Relaxed crystal structures

ZrSnN2 (R3m), relaxed in r2SCANh:
{"group": "R3m", "cell": {"a": 3.314, "c": 20.889}, "sites": [["Zr", "3a", 0, 0, 0], ["Sn", "3a", 0, 0, 0.4719], ["N", "3a", 0, 0, 0.2978], ["N", "3a", 0, 0, 0.7444]]}

CuZr2N3 (R-3m), relaxed in r2SCANh:
{"group": "R-3m", "cell": {"a": 3.314, "c": 24.939}, "sites": [["Cu", "3a", 0, 0, 0], ["Zr", "6c", 0, 0, 0.2242], ["N", "6c", 0, 0, 0.0739], ["N", "3b", 0, 0, 0.5]]}

Zr2TiN4 (I-42d), relaxed in r2SCANh:
{"group": "I-42d", "cell": {"a": 6.642, "c": 6.782}, "sites": [["Ti", "4a", 0, 0, 0], ["Zr", "8d", 0.3587, 0.25, 0.125], ["N", "16e", 0.0598, 0.2943, 0.9343]]}

Zr3N4 (Fd-3m), relaxed in r2SCANh:
{"group": "Fd-3m", "origin": 2, "cell": {"a": 9.122}, "sites": [["Zr", "8a", 0.125, 0.125, 0.125], ["Zr", "16d", 0.5, 0.5, 0.5], ["N", "32e", 0.2579, 0.2579, 0.2579]]}

ThZr2N4 (Fd-3m), relaxed in r2SCANh:
{"group": "Fd-3m", "origin": 2, "cell": {"a": 9.429}, "sites": [["Th", "8a", 0.125, 0.125, 0.125], ["Zr", "16d", 0.5, 0.5, 0.5], ["N", "32e", 0.2649, 0.2649, 0.2649]]}
